Relaxed structures from a DFT study of the Σ57 (774)[1-10] symmetric tilt grain boundary in bcc Nb

They can include metastable forms and reference structures, such as a clean host or a free molecule. Learned potentials proposed many of the starting structures, and made any amorphous part.

One form of the boundary (Nb84), relaxed in r2SCAN:
84
Lattice="4.6718 0 0 -2.3359 12.4702 0 0 0 26.1853" pbc="T T T"
Nb -0.194 4.312 0.354
Nb -0.237 9.678 0.547
Nb 2.099 2.792 0.968
Nb 2.142 8.158 1.161
Nb 4.404 1.238 1.559
Nb -0.168 6.667 1.863
Nb -0.266 12.132 2.094
Nb 2.146 5.19 2.545
Nb 2.108 10.576 2.676
Nb -0.265 3.69 3.17
Nb -0.197 9.046 3.32
Nb 2.045 2.165 3.632
Nb 2.182 7.544 4.076
Nb 4.408 0.553 4.27
Nb -0.171 6.041 4.67
Nb -0.236 11.451 4.742
Nb 2.128 4.569 5.512
Nb 2.197 9.963 5.612
Nb -0.336 3.002 5.93
Nb -0.127 8.433 6.01
Nb 2.019 1.5 6.098
Nb 0 0.032 7.304
Nb 0 5.524 7.304
Nb 2.336 7.082 7.304
Nb 0 11.019 7.304
Nb 2.653 1.5 8.51
Nb 0.127 8.433 8.598
Nb 0.336 3.002 8.678
Nb 2.475 9.963 8.996
Nb 2.544 4.569 9.096
Nb 0.171 6.041 9.938
Nb 0.236 11.451 9.866
Nb 0.264 0.553 10.338
Nb 2.489 7.544 10.532
Nb 2.627 2.165 10.976
Nb 0.197 9.046 11.288
Nb 0.265 3.69 11.437
Nb 2.564 10.576 11.932
Nb 2.526 5.19 12.063
Nb 0.266 12.132 12.514
Nb 0.168 6.667 12.745
Nb 0.268 1.238 13.049
Nb 2.53 8.158 13.446
Nb 2.573 2.792 13.64
Nb 0.237 9.678 14.06
Nb 0.194 4.312 14.254
Nb -2.068 11.232 14.651
Nb 2.504 5.804 14.956
Nb 2.602 0.338 15.187
Nb 0.19 7.28 15.638
Nb 0.228 1.894 15.768
Nb 2.601 8.78 16.263
Nb 2.533 3.424 16.412
Nb 0.291 10.305 16.724
Nb 0.154 4.926 17.169
Nb -2.072 11.917 17.363
Nb 2.572 1.019 17.835
Nb 2.506 6.429 17.762
Nb 0.208 7.901 18.605
Nb 0.139 2.507 18.705
Nb 2.672 9.468 19.022
Nb 2.463 4.037 19.102
Nb 0.317 10.97 19.19
Nb 2.336 1.451 20.397
Nb 0 5.388 20.397
Nb 2.336 6.946 20.397
Nb 2.336 12.438 20.397
Nb -0.317 10.97 21.603
Nb 2.209 4.037 21.691
Nb 2 9.468 21.771
Nb -0.139 2.507 22.088
Nb -0.208 7.901 22.188
Nb 2.099 1.019 22.958
Nb 2.165 6.429 23.031
Nb 2.072 11.917 23.431
Nb -0.154 4.926 23.624
Nb -0.291 10.305 24.069
Nb 2.139 3.424 24.381
Nb 2.071 8.78 24.53
Nb -0.228 1.894 25.025
Nb -0.19 7.28 25.155
Nb 2.07 0.338 25.606
Nb 2.168 5.804 25.838
Nb 2.068 11.232 26.142

One form of the boundary (Nb82), relaxed in r2SCAN:
82
Lattice="4.6718 0 0 2.3359 12.4702 0 0 0 25.5609" pbc="T T T"
Nb 5.84 7.556 0.034
Nb 3.504 0.495 0.288
Nb 3.504 6.015 0.571
Nb 3.504 11.448 0.959
Nb 1.168 4.461 1.154
Nb 5.84 9.948 1.621
Nb 3.504 2.905 1.715
Nb 3.504 8.452 2.28
Nb 1.168 1.38 2.419
Nb 5.84 6.937 2.796
Nb 5.84 12.321 3.044
Nb 3.504 5.425 3.188
Nb 1.168 3.788 3.943
Nb 3.504 10.81 3.878
Nb 3.504 2.262 4.358
Nb 5.84 9.276 4.355
Nb 1.168 0.867 5.544
Nb 3.504 7.808 5.499
Nb 3.504 4.771 5.604
Nb 5.84 6.276 5.583
Nb 5.84 11.775 5.63
Nb 3.504 2.158 6.919
Nb 5.84 9.104 6.979
Nb 3.504 10.656 7.146
Nb 1.168 3.677 7.188
Nb 3.504 5.302 8.035
Nb 5.84 12.186 8.175
Nb 5.84 6.778 8.441
Nb 1.168 1.25 8.735
Nb 3.504 8.326 8.924
Nb 3.504 2.773 9.505
Nb 5.84 9.815 9.623
Nb 1.168 4.327 10.036
Nb 3.504 11.32 10.212
Nb 3.504 5.874 10.65
Nb 3.504 0.365 10.905
Nb 5.84 7.421 11.179
Nb 1.168 1.875 11.585
Nb 3.504 8.941 11.769
Nb 3.504 3.391 12.221
Nb 5.84 10.462 12.388
Nb 1.168 4.915 12.814
Nb 3.504 11.975 13.068
Nb 3.504 6.455 13.352
Nb 3.504 1.022 13.74
Nb 5.84 8.01 13.934
Nb 1.168 2.522 14.401
Nb 3.504 9.565 14.496
Nb 3.504 4.018 15.06
Nb 5.84 11.091 15.199
Nb 1.168 5.533 15.577
Nb 1.168 0.149 15.825
Nb 3.504 7.045 15.969
Nb 3.504 1.66 16.659
Nb 5.84 8.682 16.723
Nb 1.168 3.194 17.136
Nb 3.504 10.209 17.138
Nb 3.504 4.662 18.279
Nb 5.84 11.603 18.324
Nb 1.168 0.695 18.411
Nb 1.168 6.194 18.363
Nb 3.504 7.699 18.385
Nb 3.504 10.312 19.7
Nb 1.168 3.366 19.76
Nb 3.504 1.814 19.927
Nb 5.84 8.793 19.969
Nb 3.504 7.168 20.816
Nb 1.168 0.284 20.955
Nb 1.168 5.692 21.221
Nb 5.84 11.22 21.516
Nb 3.504 4.144 21.704
Nb 3.504 9.697 22.286
Nb 1.168 2.656 22.403
Nb 5.84 8.143 22.817
Nb 3.504 1.15 22.993
Nb 3.504 6.596 23.431
Nb 3.504 12.105 23.686
Nb 1.168 5.049 23.96
Nb 5.84 10.595 24.365
Nb 3.504 3.529 24.549
Nb 3.504 9.079 25.002
Nb 1.168 2.008 25.169

One form of the boundary (Nb82), relaxed in r2SCAN:
82
Lattice="4.6718 0 0 -2.3359 12.4702 0 0 0 25.56" pbc="T T T"
Nb 1.168 10.464 0.086
Nb 3.504 3.392 0.254
Nb -1.168 8.942 0.706
Nb 1.168 1.877 0.89
Nb 1.168 7.422 1.296
Nb 3.504 0.366 1.569
Nb 3.504 5.875 1.825
Nb -1.168 11.322 2.262
Nb 1.168 4.328 2.439
Nb 1.168 9.816 2.852
Nb 3.504 2.775 2.97
Nb -1.168 8.327 3.55
Nb 1.168 1.251 3.739
Nb 1.168 6.779 4.034
Nb 1.168 12.186 4.299
Nb 3.504 5.302 4.44
Nb 1.168 3.677 5.287
Nb -1.168 10.656 5.327
Nb 1.168 9.103 5.495
Nb 3.504 2.157 5.555
Nb 1.168 11.774 6.845
Nb 1.168 0.866 6.93
Nb 3.504 4.769 6.871
Nb 1.168 6.275 6.892
Nb -1.168 7.806 6.974
Nb 3.504 2.26 8.117
Nb 1.168 9.275 8.119
Nb 1.168 3.787 8.53
Nb -1.168 10.808 8.596
Nb 3.504 5.424 9.285
Nb 1.168 12.32 9.43
Nb 1.168 6.935 9.678
Nb 1.168 1.378 10.055
Nb -1.168 8.45 10.194
Nb 3.504 2.904 10.759
Nb 1.168 9.946 10.854
Nb 1.168 4.459 11.32
Nb -1.168 11.447 11.515
Nb 3.504 6.013 11.902
Nb 3.504 0.494 12.186
Nb 1.168 7.554 12.441
Nb 1.168 2.007 12.866
Nb -1.168 9.078 13.034
Nb 3.504 3.528 13.486
Nb 1.168 10.593 13.67
Nb 1.168 5.048 14.076
Nb -1.168 12.104 14.349
Nb -1.168 6.595 14.605
Nb 3.504 1.149 15.042
Nb 1.168 8.142 15.219
Nb 1.168 2.654 15.632
Nb -1.168 9.695 15.75
Nb 3.504 4.143 16.33
Nb 1.168 11.22 16.52
Nb 1.168 5.691 16.814
Nb 1.168 0.284 17.079
Nb -1.168 7.168 17.22
Nb 3.504 1.814 18.107
Nb 1.168 8.793 18.067
Nb 1.168 3.367 18.275
Nb -1.168 10.313 18.335
Nb 1.168 0.696 19.625
Nb 1.168 6.195 19.672
Nb -1.168 7.701 19.651
Nb 1.168 11.604 19.71
Nb 3.504 4.664 19.754
Nb 1.168 3.196 20.899
Nb -1.168 10.21 20.897
Nb 1.168 8.683 21.31
Nb 3.504 1.662 21.376
Nb -1.168 7.046 22.065
Nb 1.168 0.15 22.21
Nb 1.168 5.535 22.458
Nb 1.168 11.092 22.835
Nb 3.504 4.02 22.974
Nb -1.168 9.567 23.539
Nb 1.168 2.524 23.634
Nb 1.168 8.011 24.1
Nb 3.504 1.023 24.295
Nb -1.168 6.457 24.682
Nb -1.168 11.976 24.966
Nb 1.168 4.916 25.221

One form of the boundary (Nb86), relaxed in r2SCAN:
86
Lattice="4.6718 0 0 -2.3359 12.4702 0 0 0 26.7773" pbc="T T T"
Nb 2.336 11.189 0.049
Nb 0 4.151 0.286
Nb 0 9.67 0.673
Nb 2.336 2.631 0.895
Nb 2.336 8.134 1.242
Nb 0 1.108 1.534
Nb 0 6.623 1.88
Nb 0 12.062 2.183
Nb 2.336 5.104 2.416
Nb 2.336 10.534 2.86
Nb 0 3.558 3.065
Nb 0 9.026 3.426
Nb 2.336 2.004 3.607
Nb 2.336 7.55 4.119
Nb 0 0.469 4.361
Nb 0 6.003 4.63
Nb 0 11.407 4.888
Nb 2.336 4.54 5.053
Nb 0 2.91 5.915
Nb 2.336 9.865 5.959
Nb 0 8.33 6.061
Nb 2.336 1.394 6.154
Nb 0 11.018 7.427
Nb 2.336 4.026 7.474
Nb 0 5.531 7.496
Nb 0 0.105 7.56
Nb 2.336 7.059 7.604
Nb 2.336 1.508 8.699
Nb 0 8.528 8.698
Nb 0 3.045 9.153
Nb 2.336 10.056 9.211
Nb 2.336 4.691 9.871
Nb 0 11.565 10.024
Nb 0 6.199 10.273
Nb 0 0.627 10.658
Nb 2.336 7.713 10.809
Nb 2.336 2.168 11.339
Nb 0 9.196 11.464
Nb 0 3.724 11.898
Nb 2.336 10.701 12.116
Nb 2.336 5.284 12.51
Nb 0 12.223 12.789
Nb 0 6.811 13.036
Nb 0 1.282 13.437
Nb 2.336 8.319 13.675
Nb 2.336 2.8 14.062
Nb 0 9.839 14.283
Nb 0 4.336 14.63
Nb 2.336 11.362 14.923
Nb 2.336 5.847 15.269
Nb 2.336 0.408 15.571
Nb 0 7.366 15.804
Nb 0 1.936 16.248
Nb 2.336 8.912 16.454
Nb 2.336 3.444 16.814
Nb 0 10.466 16.996
Nb 0 4.92 17.508
Nb 2.336 12.001 17.749
Nb 2.336 6.467 18.019
Nb 2.336 1.063 18.277
Nb 0 7.93 18.441
Nb 0 2.605 19.348
Nb 2.336 9.561 19.303
Nb 2.336 4.14 19.449
Nb 0 11.077 19.543
Nb 2.336 1.453 20.816
Nb 2.336 6.939 20.884
Nb 0 8.445 20.863
Nb 2.336 12.365 20.949
Nb 0 5.412 20.993
Nb 2.336 3.942 22.087
Nb 0 10.962 22.088
Nb 2.336 9.425 22.542
Nb 0 2.414 22.6
Nb 0 7.779 23.26
Nb 2.336 0.905 23.413
Nb 2.336 6.271 23.662
Nb 2.336 11.844 24.047
Nb 0 4.757 24.197
Nb 0 10.303 24.727
Nb 2.336 3.275 24.853
Nb 2.336 8.746 25.287
Nb 0 1.769 25.505
Nb 0 7.186 25.899
Nb 2.336 0.247 26.178
Nb 2.336 5.66 26.424

One form of the boundary (Nb166), relaxed in r2SCAN:
166
Lattice="9.3435 0 0 -2.3359 12.4702 0 0 0 25.8985" pbc="T T T"
Nb -1.138 10.355 0.359
Nb 3.489 10.36 0.361
Nb 1.172 3.249 0.514
Nb 5.842 3.25 0.514
Nb 1.176 8.821 0.937
Nb 5.848 8.841 0.902
Nb 3.512 1.746 1.178
Nb 8.176 1.752 1.161
Nb -1.121 7.29 1.512
Nb 3.473 7.286 1.512
Nb 1.186 0.249 1.856
Nb 5.833 0.251 1.879
Nb 5.847 5.695 1.98
Nb 1.175 5.727 2.079
Nb 1.177 11.198 2.563
Nb 5.846 11.254 2.576
Nb 3.48 4.165 2.67
Nb 8.211 4.17 2.659
Nb -1.104 9.721 3.114
Nb 3.457 9.719 3.112
Nb 1.175 2.637 3.264
Nb 5.845 2.64 3.274
Nb 5.848 8.241 3.464
Nb 1.175 8.17 3.841
Nb 3.508 1.125 4.102
Nb 8.183 1.157 4.067
Nb -1.14 6.591 4.204
Nb 3.488 6.582 4.204
Nb 5.85 5.067 4.606
Nb -1.166 12.08 4.601
Nb 3.514 12.078 4.613
Nb 1.172 5.152 4.745
Nb 3.496 3.622 5.682
Nb 8.185 3.618 5.653
Nb 1.17 10.542 5.734
Nb 5.841 10.621 5.724
Nb 5.841 7.571 5.833
Nb -1.118 9.031 5.779
Nb 3.454 9.026 5.781
Nb 1.176 2.102 5.866
Nb 5.834 2.103 5.887
Nb 1.16 4.79 7.225
Nb 5.836 4.916 7.161
Nb -1.156 11.828 7.193
Nb 3.488 11.835 7.196
Nb 3.506 0.911 7.34
Nb 8.17 0.912 7.299
Nb -1.143 6.346 7.258
Nb 3.467 6.354 7.263
Nb 1.164 7.881 7.563
Nb 5.835 8.016 8.231
Nb 5.827 2.408 8.433
Nb 1.172 2.343 8.453
Nb -1.118 9.439 8.513
Nb 3.449 9.439 8.513
Nb 3.491 3.918 8.931
Nb 8.18 3.896 8.923
Nb 1.169 10.925 9.033
Nb 5.837 11.018 9.049
Nb 1.161 5.499 9.653
Nb 5.835 5.473 9.692
Nb -1.156 12.452 9.831
Nb 3.488 12.462 9.817
Nb -1.141 7.04 10.09
Nb 3.469 7.045 10.095
Nb 3.507 1.492 10.45
Nb 8.166 1.497 10.454
Nb 1.166 8.562 10.642
Nb 5.837 8.599 10.757
Nb 1.164 2.99 11.15
Nb 5.832 3.013 11.126
Nb -1.138 10.091 11.272
Nb 3.472 10.095 11.277
Nb 3.495 4.559 11.748
Nb 8.171 4.553 11.748
Nb 5.832 11.608 11.943
Nb 1.172 11.575 11.956
Nb 1.162 6.129 12.276
Nb 5.834 6.111 12.315
Nb 1.172 0.608 12.639
Nb 5.827 0.623 12.626
Nb -1.166 7.672 12.837
Nb 3.495 7.675 12.843
Nb 3.519 2.11 13.31
Nb 8.146 2.115 13.308
Nb 1.166 9.22 13.463
Nb 5.835 9.221 13.463
Nb 1.159 3.629 13.851
Nb 5.832 3.649 13.887
Nb -1.168 10.718 14.111
Nb 3.495 10.724 14.127
Nb 3.535 5.184 14.462
Nb 8.129 5.18 14.462
Nb 1.175 12.219 14.828
Nb 5.821 12.221 14.805
Nb 1.161 6.775 14.929
Nb 5.833 6.743 15.029
Nb 1.161 1.216 15.525
Nb 5.831 1.272 15.512
Nb -1.203 8.301 15.608
Nb 3.527 8.305 15.619
Nb 8.112 2.749 16.064
Nb 3.55 2.751 16.061
Nb 1.163 9.83 16.223
Nb 5.832 9.833 16.214
Nb 1.16 4.229 16.414
Nb 5.833 4.3 16.79
Nb -1.175 11.313 17.017
Nb 3.5 11.345 17.052
Nb 3.52 5.889 17.153
Nb 8.147 5.88 17.153
Nb 3.493 0.393 17.562
Nb 8.173 0.39 17.551
Nb 1.158 7.403 17.555
Nb 5.836 7.318 17.694
Nb 3.511 8.848 18.632
Nb -1.177 8.852 18.602
Nb 1.167 1.849 18.673
Nb 5.838 1.928 18.684
Nb 3.554 3.444 18.73
Nb 8.126 3.439 18.728
Nb 1.167 4.899 18.782
Nb 1.173 10.367 18.837
Nb 5.831 10.368 18.816
Nb 3.519 0.635 20.145
Nb 8.164 0.642 20.142
Nb 1.172 7.555 20.11
Nb 3.54 6.116 20.213
Nb 8.151 6.125 20.207
Nb 5.848 7.681 20.175
Nb -1.162 11.558 20.248
Nb 3.501 11.559 20.289
Nb 5.844 4.589 20.512
Nb 1.173 4.455 21.18
Nb 1.18 10.063 21.382
Nb 5.835 10.127 21.402
Nb 3.559 3.031 21.462
Nb 8.126 3.032 21.462
Nb -1.172 8.574 21.872
Nb 3.517 8.552 21.88
Nb 1.171 1.452 21.998
Nb 5.839 1.545 21.982
Nb 1.173 6.997 22.642
Nb 5.846 6.971 22.602
Nb 3.519 0.009 22.766
Nb 8.164 0.019 22.78
Nb 3.539 5.425 23.045
Nb 8.149 5.43 23.039
Nb -1.159 10.973 23.403
Nb 3.501 10.978 23.4
Nb 5.842 3.908 23.591
Nb 1.171 3.871 23.706
Nb 1.175 9.457 24.075
Nb 5.844 9.48 24.099
Nb 3.536 2.375 24.226
Nb 8.146 2.379 24.221
Nb -1.163 7.918 24.697
Nb 3.512 7.911 24.697
Nb 1.176 0.863 24.892
Nb 5.836 0.896 24.905
Nb 5.846 6.341 25.225
Nb 1.173 6.359 25.264
Nb 1.181 11.848 25.575
Nb 5.836 11.863 25.588
Nb 3.513 4.795 25.792
Nb 8.174 4.798 25.786

One form of the boundary (Nb166), relaxed in r2SCAN:
166
Lattice="9.3435 0 0 2.3359 12.4702 0 0 0 25.9184" pbc="T T T"
Nb 4.33 1.649 0.079
Nb 8.938 1.627 0.073
Nb 4.314 7.126 0.513
Nb 9.012 7.163 0.471
Nb 6.657 0.12 0.691
Nb 1.955 0.15 0.779
Nb 1.95 5.592 1.042
Nb 6.698 5.618 1.016
Nb 6.668 11.113 1.381
Nb 11.302 11.08 1.408
Nb 4.27 4.067 1.623
Nb 9.022 4.054 1.677
Nb 4.319 9.594 2.042
Nb 8.995 9.558 2.013
Nb 6.641 2.519 2.2
Nb 1.957 2.522 2.316
Nb 1.979 8.02 2.645
Nb 6.672 8.077 2.625
Nb 4.231 1.025 2.903
Nb 9.034 0.987 2.919
Nb 4.271 6.519 3.187
Nb 9.026 6.504 3.258
Nb 8.963 11.961 3.473
Nb 6.639 5.032 3.641
Nb 4.328 11.97 3.666
Nb 1.964 4.939 3.871
Nb 2.019 10.408 4.231
Nb 6.621 10.484 4.248
Nb 4.217 3.444 4.405
Nb 9.054 3.386 4.409
Nb 9.004 8.893 4.744
Nb 6.624 1.909 4.813
Nb 4.351 8.981 4.767
Nb 1.989 1.815 5.363
Nb 6.701 7.453 5.477
Nb 2.017 7.305 5.562
Nb 9.059 0.237 5.723
Nb 4.27 0.442 5.789
Nb 4.267 5.888 5.861
Nb 8.985 5.81 5.959
Nb 6.579 4.423 6.093
Nb 8.956 11.363 6.062
Nb 4.491 11.4 6.899
Nb 2.148 4.354 7.014
Nb 9.235 2.795 7.135
Nb 4.438 2.946 7.229
Nb 2.205 9.83 7.156
Nb 6.81 9.934 7.224
Nb 6.771 1.469 7.338
Nb 4.565 8.31 7.261
Nb 9.168 8.398 7.323
Nb 7.258 4.201 8.47
Nb 9.552 11.212 8.512
Nb 0.232 0.231 8.6
Nb 4.882 5.583 8.569
Nb 9.593 5.705 8.605
Nb 4.764 0.104 8.731
Nb 2.548 7.11 8.806
Nb 2.535 1.664 8.89
Nb 7.178 7.205 8.911
Nb 7.422 1.661 9.79
Nb 4.983 8.687 9.753
Nb 9.727 8.676 9.852
Nb 9.741 3.205 10.004
Nb 4.962 3.049 10.063
Nb 2.705 10.213 10.126
Nb 7.339 10.099 10.25
Nb 2.667 4.62 10.441
Nb 4.984 11.674 10.612
Nb 7.345 4.79 10.883
Nb 9.725 11.698 11.061
Nb 4.94 6.195 11.275
Nb 9.755 6.246 11.265
Nb 4.941 0.703 11.539
Nb 0.454 0.767 11.504
Nb 2.698 7.746 11.813
Nb 7.325 7.775 11.836
Nb 2.676 2.249 12.083
Nb 7.382 2.283 12.318
Nb 5.007 9.311 12.413
Nb 9.732 9.297 12.484
Nb 4.948 3.777 12.81
Nb 9.775 3.813 12.8
Nb 2.741 10.844 13.032
Nb 7.35 10.821 13.038
Nb 2.667 5.307 13.431
Nb 7.366 5.344 13.472
Nb 5.022 12.35 13.65
Nb 9.724 12.32 13.738
Nb 4.981 6.852 13.976
Nb 9.73 6.878 14.002
Nb 5.011 1.357 14.34
Nb 0.377 1.391 14.367
Nb 2.657 8.416 14.637
Nb 7.409 8.404 14.583
Nb 2.685 2.912 14.972
Nb 7.36 2.876 15.001
Nb 5.038 9.952 15.159
Nb 9.723 9.948 15.275
Nb 5.008 4.393 15.584
Nb 9.7 4.45 15.604
Nb 7.448 11.445 15.862
Nb 2.645 11.483 15.878
Nb 7.408 5.951 16.146
Nb 2.654 5.966 16.218
Nb 2.717 0.509 16.432
Nb 7.351 0.5 16.625
Nb 5.04 7.438 16.6
Nb 9.715 7.531 16.83
Nb 5.058 1.986 17.207
Nb 9.66 2.062 17.19
Nb 7.463 9.026 17.364
Nb 2.625 9.084 17.368
Nb 7.328 3.49 17.726
Nb 2.675 3.577 17.703
Nb 5.055 10.561 17.773
Nb 9.69 10.655 18.322
Nb 4.979 5.018 18.436
Nb 9.662 5.165 18.521
Nb 7.41 12.028 18.749
Nb 2.621 12.233 18.682
Nb 7.412 6.582 18.82
Nb 2.694 6.66 18.918
Nb 2.724 1.107 19.021
Nb 5.1 8.047 19.052
Nb 7.188 1.07 19.859
Nb 9.531 8.116 19.974
Nb 9.475 2.64 20.115
Nb 2.445 9.675 20.095
Nb 4.869 2.536 20.184
Nb 7.114 4.16 20.22
Nb 7.241 9.524 20.188
Nb 2.511 4.072 20.282
Nb 4.909 11.001 20.297
Nb 4.422 8.269 21.429
Nb 2.127 1.258 21.471
Nb 6.798 6.887 21.528
Nb 2.086 6.765 21.564
Nb 11.447 12.24 21.559
Nb 6.916 12.366 21.691
Nb 9.132 5.36 21.765
Nb 9.145 10.806 21.849
Nb 4.502 5.265 21.87
Nb 6.697 3.783 22.712
Nb 4.257 10.809 22.749
Nb 1.952 3.794 22.812
Nb 1.938 9.265 22.963
Nb 6.717 9.421 23.023
Nb 8.974 2.257 23.086
Nb 4.34 2.371 23.209
Nb 9.012 7.85 23.4
Nb 6.696 0.797 23.572
Nb 4.335 7.68 23.842
Nb 1.955 0.772 24.021
Nb 1.924 6.224 24.224
Nb 6.739 6.275 24.235
Nb 11.226 11.703 24.463
Nb 6.738 11.767 24.498
Nb 4.354 4.695 24.795
Nb 8.981 4.724 24.772
Nb 9.004 10.222 25.042
Nb 4.297 10.187 25.277
Nb 1.947 3.173 25.443
Nb 6.673 3.159 25.372
Nb 1.904 8.657 25.759
Nb 6.732 8.693 25.769

The cleaved cell (Nb84), relaxed in r2SCAN:
84
Lattice="4.6718 0 0 -2.3359 12.4702 0 0 0 39.1853" pbc="T T F"
Nb 0.002 11.182 7.113
Nb 0.002 5.706 7.337
Nb 0.002 0.244 7.439
Nb 2.338 7.249 7.76
Nb 2.338 1.689 7.941
Nb 0.002 8.637 8.36
Nb 0.002 3.245 8.534
Nb 2.338 10.259 8.862
Nb 2.338 4.768 9.069
Nb 0.002 11.773 9.57
Nb 0.002 6.274 9.86
Nb 0.002 0.858 10.08
Nb 2.338 7.8 10.475
Nb 2.338 2.398 10.669
Nb 0.002 9.322 11.084
Nb 0.002 3.89 11.293
Nb 2.338 10.845 11.692
Nb 2.338 5.365 11.983
Nb 0.002 12.421 12.207
Nb 0.002 6.877 12.619
Nb 0.002 1.496 12.781
Nb 2.338 8.369 13.273
Nb 2.338 2.998 13.456
Nb 0.002 9.915 13.797
Nb 0.002 4.514 14.136
Nb 2.338 11.493 14.373
Nb 2.338 6.014 14.828
Nb 2.338 0.585 14.924
Nb 0.002 7.492 15.519
Nb 0.002 2.118 15.607
Nb 2.338 9.009 16.036
Nb 2.338 3.644 16.244
Nb 0.002 10.533 16.417
Nb 0.002 5.133 17.071
Nb 2.338 12.175 17.105
Nb 2.338 1.244 17.56
Nb 2.338 6.677 17.582
Nb 0.002 2.64 18.734
Nb 0.002 8.166 18.678
Nb 2.338 9.703 18.777
Nb 0.002 11.233 18.811
Nb 2.338 4.203 18.868
Nb 2.338 1.385 20.138
Nb 2.338 6.886 20.204
Nb 0.002 5.336 20.311
Nb 2.338 12.337 20.381
Nb 0.002 10.689 21.225
Nb 2.338 3.8 21.431
Nb 2.338 9.206 21.611
Nb 0.002 2.273 21.987
Nb 0.002 7.645 22.108
Nb 2.338 0.748 22.707
Nb 2.338 6.181 22.841
Nb 2.338 11.647 23.206
Nb 0.002 4.671 23.441
Nb 0.002 10.08 23.804
Nb 2.338 3.158 24.152
Nb 2.338 8.542 24.338
Nb 0.002 1.644 24.813
Nb 0.002 7.033 25
Nb 2.338 0.084 25.402
Nb 2.338 5.528 25.651
Nb 2.338 10.987 25.942
Nb 0.002 4.045 26.347
Nb 0.002 9.458 26.544
Nb 2.338 2.516 26.961
Nb 2.338 7.916 27.13
Nb 0.002 0.965 27.523
Nb 0.002 6.44 27.822
Nb 0.002 11.911 28.112
Nb 2.338 4.95 28.467
Nb 2.338 10.373 28.686
Nb 0.002 3.419 29.088
Nb 0.002 8.832 29.272
Nb 2.338 1.875 29.62
Nb 2.338 7.324 30.048
Nb 0.002 0.355 30.344
Nb 0.002 5.804 30.592
Nb 0.002 11.189 30.815
Nb 2.338 4.259 31.215
Nb 2.338 9.794 31.374
Nb 0.002 2.826 31.741
Nb 0.002 8.243 31.794
Nb 2.338 1.282 32.072

The cleaved cell (Nb84), relaxed in r2SCAN:
84
Lattice="4.6718 0 0 -2.3359 12.4702 0 0 0 39.1853" pbc="T T F"
Nb 0.19 5.57 6.668
Nb 2.529 7.037 7.086
Nb 2.545 1.502 7.509
Nb 0.199 8.457 7.621
Nb 0.202 3.033 7.833
Nb 2.551 10.051 8.223
Nb 2.532 4.503 8.384
Nb 0.222 11.452 8.763
Nb 0.217 0.586 9.231
Nb 0.194 6.074 9.177
Nb 2.535 7.6 9.742
Nb 2.546 2.12 9.997
Nb 0.211 9.117 10.338
Nb 0.2 3.634 10.565
Nb 2.558 10.666 10.935
Nb 2.525 5.155 11.243
Nb 0.232 12.179 11.487
Nb 0.194 6.671 11.875
Nb 0.219 1.233 12.091
Nb 2.545 8.193 12.5
Nb 2.536 2.765 12.715
Nb 0.232 9.741 13.065
Nb 0.185 4.291 13.367
Nb -2.091 11.286 13.663
Nb 2.509 5.805 14.049
Nb 2.569 0.382 14.22
Nb 0.196 7.316 14.71
Nb 0.209 1.927 14.862
Nb 2.595 8.83 15.294
Nb 2.525 3.448 15.525
Nb 0.273 10.362 15.734
Nb 0.16 4.959 16.271
Nb -2.087 11.972 16.408
Nb 2.515 6.474 16.826
Nb 2.564 1.064 16.917
Nb 0.205 7.948 17.643
Nb 0.143 2.539 17.803
Nb 2.656 9.521 18.04
Nb 2.472 4.077 18.198
Nb 0.309 11.016 18.205
Nb 2.347 1.468 19.471
Nb 0.006 5.422 19.468
Nb 2.331 6.989 19.465
Nb -2.331 12.453 19.469
Nb -0.301 10.96 20.631
Nb 2.219 4.058 20.785
Nb 2.013 9.479 20.818
Nb -0.121 2.523 21.158
Nb -0.204 7.903 21.268
Nb 2.119 1.019 22.014
Nb 2.166 6.449 22.104
Nb 2.093 11.914 22.485
Nb -0.142 4.939 22.699
Nb -0.267 10.307 23.112
Nb 2.16 3.428 23.449
Nb 2.082 8.789 23.602
Nb -0.196 1.9 24.058
Nb -0.191 7.28 24.24
Nb 2.113 0.337 24.65
Nb 2.171 5.793 24.919
Nb 2.097 11.233 25.203
Nb -0.169 4.299 25.616
Nb -0.236 9.669 25.802
Nb 2.149 2.769 26.23
Nb 2.128 8.145 26.405
Nb -0.215 1.226 26.785
Nb -0.182 6.674 27.125
Nb -0.234 12.127 27.33
Nb 2.161 5.173 27.78
Nb 2.11 10.543 27.889
Nb -0.189 3.637 28.383
Nb -0.216 9.015 28.613
Nb 2.124 2.095 28.94
Nb 2.142 7.522 29.341
Nb 4.448 0.537 29.47
Nb -0.177 5.972 29.907
Nb -0.223 11.429 30.002
Nb 2.157 4.472 30.499
Nb 2.116 9.967 30.735
Nb -0.217 2.949 31.027
Nb -0.221 8.472 31.315
Nb 2.109 1.32 31.548
Nb 2.112 12.321 32.075
Nb -0.216 10.736 32.517
